Relaxed structures from a DFT study of the reaction MoO2Cl2* → MoO2Cl* + Cl* on Si-terminated tetragonal MoSi2(112) precovered with 7.3 H per nm²

They can include metastable forms and reference structures, such as a clean host or a free molecule. Learned potentials proposed many of the starting structures, and made any amorphous part.

A slab (H9Mo24Si60), relaxed in rev-vdW-DF2 with the first 48 atoms held:
93
Lattice="12.8556 0 0 -3.222 9.6417 0 0 0 25" pbc="T T F"
Si 3.178 3.18 6
Si 9.606 3.18 6
Si -0.039 6.394 6
Si 6.389 6.394 6
Si 3.172 9.608 6
Si 9.6 9.608 6
Si 5.609 2.397 6.673
Si 12.036 2.397 6.673
Si 2.392 5.611 6.673
Si 8.82 5.611 6.673
Si -0.825 8.825 6.673
Si 5.603 8.825 6.673
Mo 1.581 1.583 7.321
Mo 8.009 1.583 7.321
Mo 4.793 4.797 7.321
Mo 11.22 4.797 7.321
Mo 1.576 8.011 7.321
Mo 8.004 8.011 7.321
Si 3.982 0.769 7.968
Si 10.41 0.769 7.968
Si 0.765 3.983 7.968
Si 7.193 3.983 7.968
Si 3.977 7.197 7.968
Si 10.404 7.197 7.968
Si 3.196 3.199 8.641
Si 9.624 3.199 8.641
Si -0.02 6.413 8.641
Si 6.407 6.413 8.641
Si 3.191 9.627 8.641
Si 9.619 9.627 8.641
Mo 5.597 2.385 9.289
Mo 12.024 2.385 9.289
Mo 2.38 5.599 9.289
Mo 8.808 5.599 9.289
Mo -0.836 8.813 9.289
Mo 5.591 8.813 9.289
Si 1.57 1.571 9.937
Si 7.997 1.571 9.937
Si 4.781 4.785 9.937
Si 11.209 4.785 9.937
Si 1.564 7.999 9.937
Si 7.992 7.999 9.937
Si 4 0.787 10.609
Si 10.428 0.787 10.609
Si 0.784 4.001 10.609
Si 7.212 4.001 10.609
Si 3.995 7.215 10.609
Si 10.423 7.215 10.609
Mo 3.178 3.183 11.284
Mo 9.631 3.202 11.264
Mo -0.028 6.404 11.285
Mo 6.398 6.414 11.276
Mo 3.173 9.62 11.279
Mo 9.634 9.618 11.266
Si 2.375 5.628 11.849
Si 5.618 2.385 11.869
Si 12.039 2.403 11.877
Si 8.803 5.632 11.901
Si -0.827 8.831 11.885
Si 5.635 8.802 11.894
Si 4.794 4.755 12.632
Si 8.009 1.591 12.693
Si 11.216 4.774 12.745
Si 1.594 8.004 12.741
Si 8.017 8.033 12.675
Si 1.58 1.561 12.753
Mo 10.433 0.802 13.115
Mo 7.216 4.011 13.122
Mo 4.022 0.801 13.224
Mo 0.803 4.017 13.232
Mo 4.031 7.231 13.179
Mo 10.436 7.23 13.189
Si -0.006 6.37 13.849
Si 6.387 0.006 13.853
Si 3.231 3.139 13.862
Si 9.613 3.099 13.859
Si 6.311 6.279 13.885
Si 9.585 9.566 13.85
Si 2.709 5.501 14.305
H 7.364 7.386 14.342
Si -0.606 2.221 14.501
Si 5.704 2.502 14.511
Si 9.114 5.377 14.487
Si -0.572 8.636 14.507
Si 5.457 9.134 14.495
H 3.664 0.501 14.92
H 0.508 3.69 14.937
H 10.092 6.919 14.889
H -0.722 2.195 15.998
H 5.594 2.395 16.013
H 8.993 5.378 15.987
H -0.729 8.619 16
H 5.515 8.952 15.995
